Relaxed surfaces of Si4Sm18As17 (P3m1)

Miller indices refer to the conventional cell with roughly a = 4.2 Å, c = 131.8 Å. A slab's termination, or an adsorbate's site, needn't be the most stable one. Unless it was free, the lattice is the bulk crystal's, which may come from another functional.

A (0001) slab (34 As, 8 Si and 36 Sm atoms), relaxed in r2SCAN with the first 70 atoms held:
78
Lattice="4.1689 0 0 -2.0845 3.6104 0 0 0 145.0368" pbc="T T F"
Sm 0 0 13.274
As 2.084 1.203 14.945
Sm 0 2.407 16.718
As 0 0 18.404
Sm 2.084 1.203 20.161
As 0 2.407 21.859
Sm 0 0 23.602
As 2.084 1.203 25.313
Sm 0 2.407 27.046
As 0 0 28.766
Sm 2.084 1.203 30.494
As 0 2.407 32.219
Sm 0 0 33.946
As 2.084 1.203 35.672
Sm 0 2.407 37.399
As 0 0 39.126
Sm 2.084 1.203 40.853
As 0 2.407 42.579
Sm 0 0 44.307
As 2.084 1.203 46.033
Sm 0 2.407 47.761
As 0 0 49.488
Sm 2.084 1.203 51.216
As 0 2.407 52.942
Sm 0 0 54.67
As 2.084 1.203 56.397
Sm 0 2.407 58.125
As 0 0 59.852
Sm 2.084 1.203 61.581
As 0 2.407 63.307
Sm 0 0 65.037
As 2.084 1.203 66.763
Sm 0 2.407 68.492
As 0 0 70.218
Sm 2.084 1.203 71.946
As 0 2.407 73.66
Sm 0 0 75.382
Si 2.084 1.203 77.467
Si 0 2.407 77.466
Sm 0 0 79.551
As 0 2.407 81.274
Sm 2.084 1.203 82.987
As 0 0 84.716
Sm 0 2.407 86.441
As 2.084 1.203 88.17
Sm 0 0 89.896
As 0 2.407 91.626
Sm 2.084 1.203 93.352
As 0 0 95.081
Sm 0 2.407 96.807
As 2.084 1.203 98.535
Sm 0 0 100.262
As 0 2.407 101.99
Sm 2.084 1.203 103.716
As 0 0 105.444
Sm 0 2.407 107.17
As 2.084 1.203 108.898
Sm 0 0 110.624
As 0 2.407 112.351
Sm 2.084 1.203 114.077
As 0 0 115.804
Sm 0 2.407 117.528
As 2.084 1.203 119.257
Sm 0 0 120.977
As 0 2.407 122.71
Sm 2.084 1.203 124.421
As 0 0 126.164
Sm 0 2.407 127.864
As 2.084 1.203 129.619
Sm 0 0 131.307
Si 2.084 1.203 8.755
Si 0 2.407 8.984
Si 2.084 1.203 11.111
Si 0 2.407 11.405
As 0 2.407 133.054
Sm 2.084 1.203 134.711
Si 0 0 136.686
Si 0 2.407 137.337
